Relaxed structures from a DFT study of an adlayer of CH3 on Al-terminated θ-CuAl2(001)

They can include metastable forms and reference structures, such as a clean host or a free molecule. Learned potentials proposed many of the starting structures, and made any amorphous part.

A slab (Al64C14Cu24H42), relaxed in rev-vdW-DF2 with the first 48 atoms held:
144
Lattice="12.0884 0 0 0 12.0884 0 0 0 22.5" pbc="T T F"
Al 3.979 0.957 6
Al 10.023 0.957 6
Al 0.957 2.065 6
Al 7.001 2.065 6
Al 5.088 3.979 6
Al 11.132 3.979 6
Al 2.065 5.088 6
Al 8.11 5.088 6
Al 3.979 7.001 6
Al 10.023 7.001 6
Al 0.957 8.11 6
Al 7.001 8.11 6
Al 5.088 10.023 6
Al 11.132 10.023 6
Al 2.065 11.132 6
Al 8.11 11.132 6
Cu 0 0 7.218
Cu 6.044 0 7.218
Cu 3.022 3.022 7.218
Cu 9.066 3.022 7.218
Cu 0 6.044 7.218
Cu 6.044 6.044 7.218
Cu 3.022 9.066 7.218
Cu 9.066 9.066 7.218
Al 2.065 0.957 8.435
Al 8.11 0.957 8.435
Al 5.088 2.065 8.435
Al 11.132 2.065 8.435
Al 0.957 3.979 8.435
Al 7.001 3.979 8.435
Al 3.979 5.088 8.435
Al 10.023 5.088 8.435
Al 2.065 7.001 8.435
Al 8.11 7.001 8.435
Al 5.088 8.11 8.435
Al 11.132 8.11 8.435
Al 0.957 10.023 8.435
Al 7.001 10.023 8.435
Al 3.979 11.132 8.435
Al 10.023 11.132 8.435
Cu 0 0 9.653
Cu 6.044 0 9.653
Cu 3.022 3.022 9.653
Cu 9.066 3.022 9.653
Cu 0 6.044 9.653
Cu 6.044 6.044 9.653
Cu 3.022 9.066 9.653
Cu 9.066 9.066 9.653
Al 9.971 0.922 10.797
Al 6.923 2.13 10.804
Al 11.169 3.974 10.817
Al 2.074 5.097 10.846
Al 8.143 5.165 10.759
Al 3.983 6.958 10.839
Al 0.974 8.082 10.777
Al 5.156 9.957 10.85
Al 11.138 10.016 10.798
Al 2.114 11.17 10.843
Al 3.973 0.972 10.887
Al 0.965 2.069 10.866
Al 5.041 4.027 10.944
Al 10.081 7.091 10.856
Al 8.104 11.105 10.882
Al 7.061 8.089 11.033
Cu 9.013 3.11 12.015
Cu 3.048 9.039 12.039
Cu 0.001 12.075 12.097
Cu 6.071 12.067 12.066
Cu 3 3.096 12.179
Cu 6.126 6.003 12.167
Cu 0.085 6.089 12.159
Cu 9.135 9.108 12.232
Al 9.939 5.323 12.888
Al 0.866 9.78 12.879
Al 8.137 1.022 13.012
Al 11.107 2.111 12.973
Al 4.072 11.034 13.149
Al 5.048 1.993 13.164
Al 4.981 7.984 13.204
Al 1.866 1.186 13.341
Al 7.198 10.221 13.394
Al 4.185 5.086 13.474
Al 2.041 7.259 13.508
Al 7.502 4.371 13.57
Al 1.459 4.541 13.573
Al 8.023 7.184 13.574
Al 11.028 7.893 13.597
Al 10.58 10.725 13.597
C 11.073 2.688 14.859
C 8.465 1.025 14.957
H 10.331 3.487 14.991
C 5.208 1.854 15.136
C 3.869 11.008 15.124
H 8.925 1.982 15.177
H 12.016 3.047 15.242
C 4.859 8.066 15.179
C 1.632 0.944 15.304
H 9.084 0.237 15.381
H 5.599 0.861 15.375
C 4.335 4.776 15.45
H 3.002 10.394 15.405
C 7.255 10.453 15.377
H 7.494 1 15.456
H 10.776 1.835 15.479
C 1.797 7.66 15.467
H 3.962 8.605 15.466
H 4.77 10.534 15.526
H 1.589 11.966 15.55
H 0.68 1.376 15.614
H 4.201 1.936 15.559
H 5.826 2.612 15.615
C 7.75 4.132 15.553
C 1.265 4.582 15.57
H 4.811 7.051 15.575
C 7.758 7.162 15.555
C 10.75 7.782 15.575
H 5.712 8.548 15.639
C 10.939 10.949 15.559
H 3.769 11.982 15.594
H 3.813 3.859 15.738
H 1.699 8.737 15.681
H 8.3 10.494 15.705
H 6.771 11.389 15.666
H 8.797 4.386 15.782
H 5.368 4.708 15.798
H 6.793 6.728 15.82
H 0.911 7.156 15.848
H 11.893 10.443 15.773
H 11.072 12.005 15.823
H 2.419 1.407 15.912
H 7.581 3.114 15.908
H 0.249 4.891 15.856
H 9.807 8.256 15.857
H 1.492 3.616 16.043
H 1.959 5.309 15.99
H 3.853 5.594 15.996
H 8.544 6.53 15.978
H 10.744 6.749 15.956
H 2.653 7.286 16.04
H 7.838 8.144 16.026
H 6.777 9.665 15.957
H 11.546 8.333 16.083
H 7.135 4.806 16.152
H 10.186 10.513 16.229

A slab (Al64C16Cu24H48), relaxed in rev-vdW-DF2 with the first 48 atoms held:
152
Lattice="12.0884 0 0 0 12.0884 0 0 0 22.5" pbc="T T F"
Al 3.979 0.957 6
Al 10.023 0.957 6
Al 0.957 2.065 6
Al 7.001 2.065 6
Al 5.088 3.979 6
Al 11.132 3.979 6
Al 2.065 5.088 6
Al 8.11 5.088 6
Al 3.979 7.001 6
Al 10.023 7.001 6
Al 0.957 8.11 6
Al 7.001 8.11 6
Al 5.088 10.023 6
Al 11.132 10.023 6
Al 2.065 11.132 6
Al 8.11 11.132 6
Cu 0 0 7.218
Cu 6.044 0 7.218
Cu 3.022 3.022 7.218
Cu 9.066 3.022 7.218
Cu 0 6.044 7.218
Cu 6.044 6.044 7.218
Cu 3.022 9.066 7.218
Cu 9.066 9.066 7.218
Al 2.065 0.957 8.435
Al 8.11 0.957 8.435
Al 5.088 2.065 8.435
Al 11.132 2.065 8.435
Al 0.957 3.979 8.435
Al 7.001 3.979 8.435
Al 3.979 5.088 8.435
Al 10.023 5.088 8.435
Al 2.065 7.001 8.435
Al 8.11 7.001 8.435
Al 5.088 8.11 8.435
Al 11.132 8.11 8.435
Al 0.957 10.023 8.435
Al 7.001 10.023 8.435
Al 3.979 11.132 8.435
Al 10.023 11.132 8.435
Cu 0 0 9.653
Cu 6.044 0 9.653
Cu 3.022 3.022 9.653
Cu 9.066 3.022 9.653
Cu 0 6.044 9.653
Cu 6.044 6.044 9.653
Cu 3.022 9.066 9.653
Cu 9.066 9.066 9.653
Al 3.931 0.908 10.816
Al 6.965 2.09 10.82
Al 11.18 3.932 10.815
Al 8.147 5.113 10.819
Al 3.931 6.953 10.816
Al 6.965 8.134 10.82
Al 11.18 9.976 10.815
Al 8.147 11.157 10.819
Al 10.065 0.956 10.877
Al 0.966 2.021 10.933
Al 5.048 3.977 10.877
Al 2.056 5.042 10.935
Al 10.065 7 10.877
Al 0.966 8.065 10.933
Al 5.048 10.021 10.877
Al 2.056 11.086 10.935
Cu 5.957 0.008 12.069
Cu 3.034 2.943 12.124
Cu 9.156 3.031 12.07
Cu 12.078 5.965 12.125
Cu 5.957 6.052 12.07
Cu 3.033 8.987 12.124
Cu 9.157 9.075 12.07
Cu 12.078 12.009 12.125
Al 8.146 0.904 12.978
Al 6.968 3.927 12.979
Al 8.146 6.949 12.978
Al 6.968 9.971 12.978
Al 1.897 0.952 13.382
Al 11.07 1.892 13.368
Al 1.127 3.971 13.387
Al 4.045 4.913 13.366
Al 1.897 6.997 13.382
Al 11.07 7.936 13.369
Al 1.127 10.016 13.387
Al 4.045 10.957 13.365
Al 4.656 1.654 13.505
Al 10.462 4.672 13.508
Al 4.655 7.698 13.505
Al 10.462 10.717 13.508
C 7.857 0.347 14.856
C 7.258 3.37 14.857
C 7.857 6.391 14.856
C 7.258 9.414 14.857
H 6.769 0.391 14.963
H 8.347 3.414 14.964
H 6.769 6.435 14.963
H 8.347 9.458 14.963
H 6.964 2.348 15.058
H 8.152 5.37 15.056
H 6.964 8.392 15.057
H 8.152 11.414 15.056
C 1.418 0.857 15.326
C 10.753 1.919 15.34
C 1.61 3.879 15.33
C 4.361 4.944 15.337
C 1.418 6.901 15.325
C 10.753 7.963 15.342
C 1.61 9.924 15.331
C 4.361 10.988 15.336
H 0.667 0.074 15.429
H 2.361 3.097 15.434
H 0.667 6.118 15.429
H 2.361 9.141 15.435
C 4.756 1.826 15.502
C 10.358 4.845 15.505
C 4.757 7.87 15.502
C 10.358 10.889 15.505
H 8.315 0.984 15.617
H 9.7 2.106 15.56
H 6.801 4.007 15.618
H 5.415 5.131 15.555
H 8.315 7.028 15.617
H 9.7 8.15 15.562
H 6.801 10.05 15.617
H 5.415 11.175 15.554
H 0.994 1.771 15.716
H 2.032 4.794 15.722
H 0.994 7.816 15.716
H 2.032 10.838 15.723
H 11.066 1.004 15.83
H 11.327 2.727 15.789
H 5.189 2.769 15.814
H 4.048 4.03 15.829
H 3.789 5.753 15.786
H 9.923 5.787 15.816
H 11.066 7.048 15.832
H 5.19 8.813 15.814
H 11.327 8.771 15.79
H 4.049 10.074 15.828
H 3.789 11.797 15.785
H 9.923 11.831 15.816
H 3.744 1.774 15.92
H 11.37 4.795 15.924
H 3.744 7.818 15.92
H 11.37 10.839 15.924
H 2.27 0.601 15.962
H 5.346 1.037 15.974
H 0.757 3.621 15.967
H 9.77 4.055 15.976
H 2.27 6.645 15.962
H 5.346 7.081 15.974
H 0.757 9.665 15.968
H 9.77 10.099 15.977

A slab (Al64C16Cu24H48), relaxed in rev-vdW-DF2 with the first 48 atoms held:
152
Lattice="12.0884 0 0 0 12.0884 0 0 0 22.5" pbc="T T F"
Al 3.979 0.957 6
Al 10.023 0.957 6
Al 0.957 2.065 6
Al 7.001 2.065 6
Al 5.088 3.979 6
Al 11.132 3.979 6
Al 2.065 5.088 6
Al 8.11 5.088 6
Al 3.979 7.001 6
Al 10.023 7.001 6
Al 0.957 8.11 6
Al 7.001 8.11 6
Al 5.088 10.023 6
Al 11.132 10.023 6
Al 2.065 11.132 6
Al 8.11 11.132 6
Cu 0 0 7.218
Cu 6.044 0 7.218
Cu 3.022 3.022 7.218
Cu 9.066 3.022 7.218
Cu 0 6.044 7.218
Cu 6.044 6.044 7.218
Cu 3.022 9.066 7.218
Cu 9.066 9.066 7.218
Al 2.065 0.957 8.435
Al 8.11 0.957 8.435
Al 5.088 2.065 8.435
Al 11.132 2.065 8.435
Al 0.957 3.979 8.435
Al 7.001 3.979 8.435
Al 3.979 5.088 8.435
Al 10.023 5.088 8.435
Al 2.065 7.001 8.435
Al 8.11 7.001 8.435
Al 5.088 8.11 8.435
Al 11.132 8.11 8.435
Al 0.957 10.023 8.435
Al 7.001 10.023 8.435
Al 3.979 11.132 8.435
Al 10.023 11.132 8.435
Cu 0 0 9.653
Cu 6.044 0 9.653
Cu 3.022 3.022 9.653
Cu 9.066 3.022 9.653
Cu 0 6.044 9.653
Cu 6.044 6.044 9.653
Cu 3.022 9.066 9.653
Cu 9.066 9.066 9.653
Al 3.978 0.951 10.824
Al 10.022 0.951 10.824
Al 2.097 5.117 10.802
Al 8.142 5.117 10.801
Al 3.977 6.996 10.823
Al 10.021 6.996 10.823
Al 2.097 11.162 10.801
Al 8.141 11.162 10.802
Al 0.99 2.08 10.894
Al 7.034 2.08 10.894
Al 5.106 4.014 10.911
Al 11.15 4.014 10.911
Al 0.988 8.126 10.892
Al 7.032 8.126 10.892
Al 5.104 10.061 10.915
Al 11.148 10.061 10.914
Cu 3.053 3.16 12.098
Cu 9.098 3.16 12.098
Cu 0.144 6.019 12.114
Cu 6.189 6.019 12.114
Cu 3.051 9.205 12.098
Cu 9.096 9.205 12.098
Cu 0.144 12.064 12.117
Cu 6.188 12.065 12.117
Al 5.092 2.017 13.042
Al 11.138 2.018 13.042
Al 5.091 8.059 13.04
Al 11.135 8.059 13.04
Al 2.142 1.167 13.31
Al 8.187 1.167 13.308
Al 2.143 7.208 13.303
Al 8.187 7.209 13.304
Al 4.258 5.213 13.467
Al 10.303 5.214 13.47
Al 4.261 11.265 13.477
Al 10.304 11.263 13.475
Al 1.574 4.488 13.604
Al 7.62 4.49 13.604
Al 1.581 10.54 13.607
Al 7.623 10.539 13.606
C 4.964 2.41 14.962
C 11.008 2.411 14.961
C 4.966 8.455 14.959
C 11.01 8.456 14.959
C 1.687 1.366 15.234
C 7.733 1.366 15.231
H 3.914 2.637 15.165
H 9.958 2.639 15.162
H 5.554 3.279 15.237
H 11.598 3.279 15.237
C 1.691 7.41 15.226
C 7.735 7.41 15.228
H 3.916 8.682 15.16
H 9.96 8.682 15.16
H 5.554 9.327 15.229
H 11.598 9.327 15.23
H 1.216 2.314 15.44
H 7.262 2.314 15.436
H 1.222 8.36 15.426
H 7.265 8.359 15.43
H 0.966 0.599 15.505
H 7.011 0.599 15.503
C 4.563 5.385 15.451
C 10.608 5.385 15.454
H 0.969 6.644 15.501
H 7.014 6.644 15.503
C 4.565 11.428 15.463
C 10.608 11.428 15.461
H 5.28 1.577 15.583
H 11.323 1.578 15.583
C 1.739 4.359 15.615
C 7.784 4.359 15.616
H 5.284 7.626 15.584
H 11.328 7.626 15.585
C 1.74 10.402 15.62
C 7.782 10.402 15.619
H 5.616 5.592 15.657
H 11.661 5.593 15.66
H 5.617 11.635 15.674
H 11.661 11.634 15.671
H 3.981 0.186 15.83
H 10.024 0.185 15.828
H 3.981 6.233 15.815
H 10.026 6.233 15.819
H 2.555 1.275 15.897
H 8.601 1.276 15.895
H 2.497 3.612 15.857
H 8.542 3.612 15.858
H 2.559 7.322 15.889
H 8.604 7.321 15.89
H 2.5 9.657 15.861
H 8.542 9.657 15.86
H 4.27 4.516 16.04
H 10.315 4.517 16.043
H 2.093 5.301 16.028
H 8.137 5.301 16.029
H 4.271 10.557 16.048
H 10.313 10.557 16.045
H 2.088 11.344 16.035
H 8.132 11.344 16.034
H 0.83 4.09 16.164
H 6.874 4.089 16.164
H 0.829 10.127 16.164
H 6.872 10.128 16.164

A slab (Al64C16Cu24H48), relaxed in rev-vdW-DF2 with the first 48 atoms held:
152
Lattice="12.0884 0 0 0 12.0884 0 0 0 22.5" pbc="T T F"
Al 3.979 0.957 6
Al 10.023 0.957 6
Al 0.957 2.065 6
Al 7.001 2.065 6
Al 5.088 3.979 6
Al 11.132 3.979 6
Al 2.065 5.088 6
Al 8.11 5.088 6
Al 3.979 7.001 6
Al 10.023 7.001 6
Al 0.957 8.11 6
Al 7.001 8.11 6
Al 5.088 10.023 6
Al 11.132 10.023 6
Al 2.065 11.132 6
Al 8.11 11.132 6
Cu 0 0 7.218
Cu 6.044 0 7.218
Cu 3.022 3.022 7.218
Cu 9.066 3.022 7.218
Cu 0 6.044 7.218
Cu 6.044 6.044 7.218
Cu 3.022 9.066 7.218
Cu 9.066 9.066 7.218
Al 2.065 0.957 8.435
Al 8.11 0.957 8.435
Al 5.088 2.065 8.435
Al 11.132 2.065 8.435
Al 0.957 3.979 8.435
Al 7.001 3.979 8.435
Al 3.979 5.088 8.435
Al 10.023 5.088 8.435
Al 2.065 7.001 8.435
Al 8.11 7.001 8.435
Al 5.088 8.11 8.435
Al 11.132 8.11 8.435
Al 0.957 10.023 8.435
Al 7.001 10.023 8.435
Al 3.979 11.132 8.435
Al 10.023 11.132 8.435
Cu 0 0 9.653
Cu 6.044 0 9.653
Cu 3.022 3.022 9.653
Cu 9.066 3.022 9.653
Cu 0 6.044 9.653
Cu 6.044 6.044 9.653
Cu 3.022 9.066 9.653
Cu 9.066 9.066 9.653
Al 0.941 2.103 10.847
Al 6.985 2.103 10.847
Al 2.081 5.125 10.847
Al 8.125 5.125 10.847
Al 0.941 8.147 10.847
Al 6.985 8.147 10.847
Al 2.081 11.169 10.847
Al 8.125 11.169 10.847
Al 3.959 0.962 10.862
Al 10.003 0.962 10.862
Al 5.107 3.984 10.862
Al 11.151 3.984 10.862
Al 3.959 7.006 10.862
Al 10.003 7.006 10.862
Al 5.107 10.028 10.862
Al 11.152 10.028 10.862
Cu 0.05 0.037 12.08
Cu 6.094 0.037 12.08
Cu 2.97 3.058 12.08
Cu 9.015 3.058 12.08
Cu 0.05 6.081 12.08
Cu 6.094 6.082 12.08
Cu 2.97 9.102 12.08
Cu 9.015 9.102 12.08
Al 5.053 2.122 13.074
Al 11.097 2.122 13.074
Al 4.01 5.144 13.072
Al 10.055 5.143 13.072
Al 5.053 8.166 13.075
Al 11.098 8.166 13.074
Al 4.011 11.187 13.072
Al 10.055 11.187 13.072
Al 1.796 1.253 13.398
Al 7.84 1.252 13.398
Al 1.222 4.273 13.395
Al 7.266 4.274 13.395
Al 1.796 7.297 13.398
Al 7.84 7.297 13.398
Al 1.222 10.318 13.395
Al 7.266 10.318 13.395
C 4.754 2.643 14.976
C 10.798 2.643 14.976
C 4.308 5.665 14.973
C 10.352 5.665 14.972
C 4.754 8.687 14.976
C 10.798 8.687 14.976
C 4.308 11.709 14.972
C 10.352 11.709 14.972
H 3.667 2.66 15.093
H 9.711 2.66 15.093
H 5.395 5.682 15.09
H 11.439 5.683 15.09
H 3.667 8.704 15.093
H 9.711 8.705 15.093
H 5.395 11.727 15.09
H 11.439 11.727 15.09
H 3.946 0.615 15.19
H 9.99 0.616 15.19
H 5.116 3.637 15.194
H 11.16 3.637 15.194
H 3.946 6.66 15.191
H 9.99 6.66 15.19
H 5.116 9.681 15.195
H 11.16 9.681 15.194
C 1.721 1.081 15.395
C 7.765 1.081 15.395
C 1.298 4.104 15.393
C 7.342 4.104 15.392
C 1.721 7.125 15.395
C 7.765 7.125 15.395
C 1.298 10.148 15.392
C 7.342 10.148 15.392
H 2.112 0.124 15.716
H 8.156 0.124 15.717
H 0.677 1.127 15.722
H 6.721 1.127 15.722
H 5.181 1.966 15.719
H 11.225 1.966 15.719
H 0.907 3.147 15.715
H 6.951 3.146 15.714
H 2.341 4.15 15.72
H 8.386 4.149 15.72
H 3.88 4.989 15.716
H 9.924 4.989 15.716
H 2.112 6.169 15.716
H 8.156 6.169 15.717
H 0.677 7.171 15.722
H 6.721 7.171 15.722
H 5.181 8.01 15.72
H 11.225 8.011 15.719
H 0.907 9.191 15.714
H 6.951 9.191 15.714
H 2.341 10.194 15.72
H 8.385 10.194 15.72
H 3.88 11.033 15.716
H 9.924 11.033 15.716
H 2.279 1.85 15.934
H 8.323 1.85 15.934
H 0.739 4.872 15.931
H 6.783 4.872 15.931
H 2.279 7.894 15.934
H 8.323 7.894 15.934
H 0.739 10.916 15.931
H 6.783 10.916 15.931

A slab (Al64C16Cu24H48), relaxed in rev-vdW-DF2 with the first 48 atoms held:
152
Lattice="12.0884 0 0 0 12.0884 0 0 0 22.5" pbc="T T F"
Al 3.979 0.957 6
Al 10.023 0.957 6
Al 0.957 2.065 6
Al 7.001 2.065 6
Al 5.088 3.979 6
Al 11.132 3.979 6
Al 2.065 5.088 6
Al 8.11 5.088 6
Al 3.979 7.001 6
Al 10.023 7.001 6
Al 0.957 8.11 6
Al 7.001 8.11 6
Al 5.088 10.023 6
Al 11.132 10.023 6
Al 2.065 11.132 6
Al 8.11 11.132 6
Cu 0 0 7.218
Cu 6.044 0 7.218
Cu 3.022 3.022 7.218
Cu 9.066 3.022 7.218
Cu 0 6.044 7.218
Cu 6.044 6.044 7.218
Cu 3.022 9.066 7.218
Cu 9.066 9.066 7.218
Al 2.065 0.957 8.435
Al 8.11 0.957 8.435
Al 5.088 2.065 8.435
Al 11.132 2.065 8.435
Al 0.957 3.979 8.435
Al 7.001 3.979 8.435
Al 3.979 5.088 8.435
Al 10.023 5.088 8.435
Al 2.065 7.001 8.435
Al 8.11 7.001 8.435
Al 5.088 8.11 8.435
Al 11.132 8.11 8.435
Al 0.957 10.023 8.435
Al 7.001 10.023 8.435
Al 3.979 11.132 8.435
Al 10.023 11.132 8.435
Cu 0 0 9.653
Cu 6.044 0 9.653
Cu 3.022 3.022 9.653
Cu 9.066 3.022 9.653
Cu 0 6.044 9.653
Cu 6.044 6.044 9.653
Cu 3.022 9.066 9.653
Cu 9.066 9.066 9.653
Al 3.884 0.886 10.83
Al 9.963 0.921 10.79
Al 5.125 3.932 10.842
Al 11.126 3.99 10.839
Al 2.071 5.138 10.817
Al 8.137 5.115 10.829
Al 4.013 6.994 10.837
Al 0.952 8.147 10.829
Al 7.002 8.122 10.823
Al 5.11 9.986 10.819
Al 7.01 2.03 10.912
Al 0.881 2.057 10.855
Al 10.022 7.055 10.883
Al 11.078 10.027 10.908
Al 8.035 11.117 10.875
Al 1.893 10.984 11.077
Cu 2.98 2.97 12.035
Cu 3.041 8.947 12.039
Cu 5.966 0.052 12.092
Cu 9.044 2.971 12.085
Cu 6.077 6.126 12.088
Cu 12.071 6.237 12.125
Cu 8.991 9.065 12.143
Cu 11.961 12.051 12.212
Al 0.886 3.998 12.977
Al 3.951 5.093 12.992
Al 9.976 5.139 13.03
Al 6.978 4.018 13.079
Al 3.957 11.014 13.069
Al 9.738 11.194 13.137
Al 1.813 1.107 13.262
Al 4.76 1.833 13.368
Al 4.9 8.013 13.385
Al 6.839 10.2 13.367
Al 7.876 1.09 13.512
Al 10.658 1.687 13.501
Al 7.634 7.548 13.557
Al 10.813 7.971 13.582
Al 1.394 8.242 13.705
Al 11.958 10.509 14.453
C 0.458 4.323 14.881
C 9.388 4.879 14.907
C 3.332 4.98 14.855
H 8.848 10.486 14.937
H 9.061 3.839 14.97
H 3.012 3.946 15.003
C 6.495 4.352 14.98
H 0.558 5.41 14.973
H 2.467 5.625 14.999
H 2.409 10.723 15.039
C 3.499 10.707 14.96
H 11.523 4.062 15.118
H 6.664 5.426 15.116
C 1.849 1.213 15.237
H 5.446 4.168 15.175
H 8.557 5.509 15.205
H 3.819 9.686 15.172
C 9.919 10.595 15.162
C 4.71 7.56 15.324
C 6.56 10.64 15.322
C 4.762 1.893 15.361
H 6.066 11.612 15.357
C 7.872 1.3 15.515
C 10.849 1.868 15.485
H 1.888 2.26 15.548
H 3.709 7.208 15.533
C 10.762 7.418 15.534
H 0.937 0.772 15.628
H 1.108 3.85 15.62
H 10.19 5.047 15.626
H 4.069 5.235 15.616
H 5.406 6.758 15.58
C 7.708 7.777 15.558
H 2.683 0.698 15.7
H 3.929 2.482 15.749
H 7.086 3.807 15.72
H 11.543 6.667 15.687
C 1.648 7.954 15.688
H 10.134 9.641 15.654
H 5.856 9.906 15.719
H 3.922 11.357 15.729
H 4.678 0.881 15.77
H 11.84 2.189 15.793
H 5.676 2.325 15.754
H 8.18 2.302 15.826
H 8.533 8.449 15.803
H 8.606 0.6 15.925
H 10.13 2.579 15.898
H 9.825 6.991 15.868
H 6.798 8.258 15.9
H 9.986 11.379 15.921
H 10.654 0.906 15.966
H 6.925 1.072 15.999
H 1.794 6.921 16.03
H 4.904 8.391 16.014
H 7.414 10.667 16.008
H 2.476 8.559 16.066
H 7.824 6.865 16.159
H 10.993 8.238 16.226
H 0.754 8.311 16.192
C 0.362 10.768 16.407
H 1.421 10.742 16.682
H 12.021 11.701 16.798
H 11.949 9.951 16.949
